Relaxed structures from a DFT study of these cases:
- a single Ag adatom on bare TiN(100)
- a 2-atom Ag cluster on bare TiN(100)
- a 3-atom Ag cluster on bare TiN(100)
- a 4-atom Ag cluster on bare TiN(100)
- a 5-atom Ag cluster on bare TiN(100)
- a 6-atom Ag cluster on bare TiN(100)

They can include metastable forms and reference structures, such as a clean host or a free molecule. Learned potentials proposed many of the starting structures, and made any amorphous part.

A slab (Ag6N52Ti52), relaxed in PBEsol with the first 52 atoms held:
110
Lattice="10.77 0 0 0 10.77 0 0 0 24.9" pbc="T T F"
N 0 0 2
Ti 2.071 0.414 2
N 4.142 0.828 2
Ti 6.214 1.243 2
N 8.285 1.657 2
Ti 10.356 2.071 2
N 1.657 2.485 2
Ti 3.728 2.9 2
N 5.799 3.314 2
Ti 7.87 3.728 2
N 9.942 4.142 2
Ti 1.243 4.556 2
N 3.314 4.971 2
Ti 5.385 5.385 2
N 7.456 5.799 2
Ti 9.527 6.214 2
N 0.828 6.628 2
Ti 2.9 7.042 2
N 4.971 7.456 2
Ti 7.042 7.87 2
N 9.113 8.285 2
Ti 0.414 8.699 2
N 2.485 9.113 2
Ti 4.556 9.527 2
N 6.628 9.942 2
Ti 8.699 10.356 2
Ti 0 0 4.112
N 2.071 0.414 4.112
Ti 4.142 0.828 4.112
N 6.214 1.243 4.112
Ti 8.285 1.657 4.112
N 10.356 2.071 4.112
Ti 1.657 2.485 4.112
N 3.728 2.9 4.112
Ti 5.799 3.314 4.112
N 7.87 3.728 4.112
Ti 9.942 4.142 4.112
N 1.243 4.556 4.112
Ti 3.314 4.971 4.112
N 5.385 5.385 4.112
Ti 7.456 5.799 4.112
N 9.527 6.214 4.112
Ti 0.828 6.628 4.112
N 2.9 7.042 4.112
Ti 4.971 7.456 4.112
N 7.042 7.87 4.112
Ti 9.113 8.285 4.112
N 0.414 8.699 4.112
Ti 2.485 9.113 4.112
N 4.556 9.527 4.112
Ti 6.628 9.942 4.112
N 8.699 10.356 4.112
Ti 2.062 0.401 6.213
N 4.142 0.826 6.225
Ti 6.226 1.233 6.209
N 8.287 1.654 6.246
Ti 10.352 2.057 6.211
N 1.656 2.483 6.223
Ti 3.729 2.895 6.204
N 5.801 3.312 6.223
Ti 7.875 3.721 6.206
N 9.942 4.142 6.221
Ti 1.239 4.564 6.206
N 3.312 4.973 6.223
Ti 5.385 5.389 6.205
N 7.458 5.801 6.223
Ti 9.532 6.227 6.211
N 0.826 6.631 6.245
Ti 2.886 7.051 6.209
N 4.971 7.459 6.225
Ti 7.051 7.885 6.214
N 9.114 8.286 6.234
Ti 0.406 8.702 6.21
N 2.484 9.113 6.235
Ti 4.557 9.527 6.21
N 6.63 9.941 6.233
Ti 8.707 10.352 6.21
N -0.001 10.768 6.234
Ti 4.139 0.826 8.211
Ti 1.652 2.491 8.207
Ti 5.801 3.318 8.202
Ti 9.942 4.142 8.204
Ti 3.312 4.966 8.203
Ti 7.462 5.793 8.208
Ti 4.973 7.459 8.211
Ti 0.004 0.016 8.278
N 2.088 0.436 8.346
N 6.192 1.265 8.323
Ti 8.292 1.662 8.268
N 10.361 2.092 8.33
N 9.523 6.192 8.329
Ti 0.819 6.622 8.268
N 2.923 7.02 8.323
N 7.024 7.849 8.347
Ti 9.112 8.27 8.277
N 0.41 8.703 8.264
Ti 2.492 9.114 8.264
N 4.556 9.527 8.339
Ti 6.619 9.943 8.264
N 8.702 10.351 8.266
N 3.729 2.904 8.352
N 7.869 3.73 8.358
N 1.244 4.554 8.357
N 5.384 5.381 8.352
Ag 2.258 7.693 10.735
Ag 6.809 0.528 10.757
Ag 7.725 8.728 10.777
Ag 1.341 10.26 10.792
Ag 9.471 0.053 10.854
Ag 10.367 8.161 10.878

A slab (Ag6N52Ti52), relaxed in RPBE with the first 52 atoms held:
110
Lattice="10.77 0 0 0 10.77 0 0 0 24.9" pbc="T T F"
N 0 0 2
Ti 2.071 0.414 2
N 4.142 0.828 2
Ti 6.214 1.243 2
N 8.285 1.657 2
Ti 10.356 2.071 2
N 1.657 2.485 2
Ti 3.728 2.9 2
N 5.799 3.314 2
Ti 7.87 3.728 2
N 9.942 4.142 2
Ti 1.243 4.556 2
N 3.314 4.971 2
Ti 5.385 5.385 2
N 7.456 5.799 2
Ti 9.527 6.214 2
N 0.828 6.628 2
Ti 2.9 7.042 2
N 4.971 7.456 2
Ti 7.042 7.87 2
N 9.113 8.285 2
Ti 0.414 8.699 2
N 2.485 9.113 2
Ti 4.556 9.527 2
N 6.628 9.942 2
Ti 8.699 10.356 2
Ti 0 0 4.112
N 2.071 0.414 4.112
Ti 4.142 0.828 4.112
N 6.214 1.243 4.112
Ti 8.285 1.657 4.112
N 10.356 2.071 4.112
Ti 1.657 2.485 4.112
N 3.728 2.9 4.112
Ti 5.799 3.314 4.112
N 7.87 3.728 4.112
Ti 9.942 4.142 4.112
N 1.243 4.556 4.112
Ti 3.314 4.971 4.112
N 5.385 5.385 4.112
Ti 7.456 5.799 4.112
N 9.527 6.214 4.112
Ti 0.828 6.628 4.112
N 2.9 7.042 4.112
Ti 4.971 7.456 4.112
N 7.042 7.87 4.112
Ti 9.113 8.285 4.112
N 0.414 8.699 4.112
Ti 2.485 9.113 4.112
N 4.556 9.527 4.112
Ti 6.628 9.942 4.112
N 8.699 10.356 4.112
Ti 2.061 0.415 6.272
N 4.143 0.829 6.276
Ti 6.224 1.237 6.281
N 8.285 1.655 6.304
Ti 10.35 2.061 6.28
N 1.656 2.485 6.278
Ti 3.732 2.901 6.272
N 5.802 3.313 6.28
Ti 7.871 3.719 6.271
N 9.941 4.141 6.28
Ti 1.243 4.555 6.27
N 3.315 4.973 6.279
Ti 5.387 5.389 6.275
N 7.457 5.8 6.284
Ti 9.526 6.219 6.275
N 0.827 6.629 6.284
Ti 2.897 7.044 6.272
N 4.972 7.459 6.293
Ti 7.047 7.881 6.277
N 9.112 8.285 6.296
Ti 0.404 8.705 6.278
N 2.484 9.115 6.29
Ti 4.564 9.53 6.27
N 6.629 9.941 6.299
Ti 8.699 10.353 6.287
N 10.768 10.768 6.299
Ti 4.136 0.83 8.303
Ti 1.663 2.489 8.306
Ti 5.798 3.318 8.308
Ti 9.941 4.144 8.306
Ti 3.315 4.974 8.306
Ti 7.456 5.795 8.317
Ti 0.83 6.625 8.317
Ti 4.964 7.457 8.328
Ti 2.493 9.116 8.32
Ti 0.004 0.007 8.378
Ti 8.285 1.656 8.373
N 7.04 7.855 8.44
Ti 9.112 8.285 8.367
N 0.422 8.684 8.443
Ti 6.621 9.945 8.377
N 8.701 10.342 8.419
N 2.087 0.425 8.451
N 6.196 1.256 8.478
N 10.37 2.087 8.478
N 3.728 2.905 8.477
N 7.869 3.736 8.47
N 1.245 4.558 8.478
N 5.382 5.386 8.48
N 9.532 6.191 8.457
N 2.9 7.042 8.482
N 4.538 9.533 8.451
Ag 7.026 0.636 11.1
Ag 9.825 1.19 11.103
Ag 6.747 8.588 11.079
Ag 0.359 9.453 11.07
Ag 9.283 7.301 11.377
Ag 8.788 9.805 12.548

A slab (Ag6N52Ti52), relaxed in PBEsol with the first 52 atoms held:
110
Lattice="10.77 0 0 0 10.77 0 0 0 24.9" pbc="T T F"
N 0 0 2
Ti 2.071 0.414 2
N 4.142 0.828 2
Ti 6.214 1.243 2
N 8.285 1.657 2
Ti 10.356 2.071 2
N 1.657 2.485 2
Ti 3.728 2.9 2
N 5.799 3.314 2
Ti 7.87 3.728 2
N 9.942 4.142 2
Ti 1.243 4.556 2
N 3.314 4.971 2
Ti 5.385 5.385 2
N 7.456 5.799 2
Ti 9.527 6.214 2
N 0.828 6.628 2
Ti 2.9 7.042 2
N 4.971 7.456 2
Ti 7.042 7.87 2
N 9.113 8.285 2
Ti 0.414 8.699 2
N 2.485 9.113 2
Ti 4.556 9.527 2
N 6.628 9.942 2
Ti 8.699 10.356 2
Ti 0 0 4.112
N 2.071 0.414 4.112
Ti 4.142 0.828 4.112
N 6.214 1.243 4.112
Ti 8.285 1.657 4.112
N 10.356 2.071 4.112
Ti 1.657 2.485 4.112
N 3.728 2.9 4.112
Ti 5.799 3.314 4.112
N 7.87 3.728 4.112
Ti 9.942 4.142 4.112
N 1.243 4.556 4.112
Ti 3.314 4.971 4.112
N 5.385 5.385 4.112
Ti 7.456 5.799 4.112
N 9.527 6.214 4.112
Ti 0.828 6.628 4.112
N 2.9 7.042 4.112
Ti 4.971 7.456 4.112
N 7.042 7.87 4.112
Ti 9.113 8.285 4.112
N 0.414 8.699 4.112
Ti 2.485 9.113 4.112
N 4.556 9.527 4.112
Ti 6.628 9.942 4.112
N 8.699 10.356 4.112
N 0.001 0 6.226
Ti 2.066 0.418 6.201
N 4.144 0.83 6.218
Ti 6.222 1.241 6.214
N 8.286 1.655 6.244
Ti 10.349 2.066 6.213
N 1.657 2.486 6.22
Ti 3.733 2.901 6.204
N 5.803 3.312 6.222
Ti 7.871 3.718 6.206
N 9.94 4.141 6.229
Ti 1.243 4.555 6.204
N 3.315 4.971 6.22
Ti 5.389 5.384 6.208
N 7.457 5.798 6.237
Ti 9.525 6.216 6.221
N 0.826 6.627 6.236
Ti 2.894 7.041 6.202
N 4.97 7.456 6.231
Ti 7.045 7.877 6.204
N 9.112 8.286 6.222
Ti 0.407 8.703 6.205
N 2.484 9.115 6.229
Ti 4.561 9.532 6.196
N 6.627 9.942 6.226
Ti 8.699 10.355 6.207
Ti 0.017 0.026 8.243
Ti 4.135 0.831 8.202
Ti 1.664 2.49 8.203
Ti 5.797 3.309 8.207
Ti 9.943 4.128 8.214
Ti 3.319 4.969 8.202
Ti 7.445 5.778 8.231
Ti 0.847 6.613 8.231
Ti 4.946 7.449 8.217
Ti 9.106 8.32 8.23
Ti 2.511 9.12 8.213
Ti 6.602 9.958 8.242
N 2.088 0.426 8.333
Ti 8.285 1.648 8.263
N 7.032 7.86 8.305
N 0.424 8.693 8.303
N 4.539 9.533 8.335
N 8.703 10.336 8.281
N 6.197 1.255 8.366
N 10.37 2.085 8.369
N 3.728 2.903 8.356
N 7.867 3.727 8.36
N 1.249 4.554 8.358
N 5.381 5.382 8.359
N 9.533 6.181 8.367
N 2.901 7.039 8.36
Ag 6.95 8.243 10.568
Ag 0.362 9.085 10.565
Ag 9.391 6.928 10.693
Ag 7.159 0.247 10.825
Ag 9.868 0.793 10.825
Ag 8.913 9.3 11.989
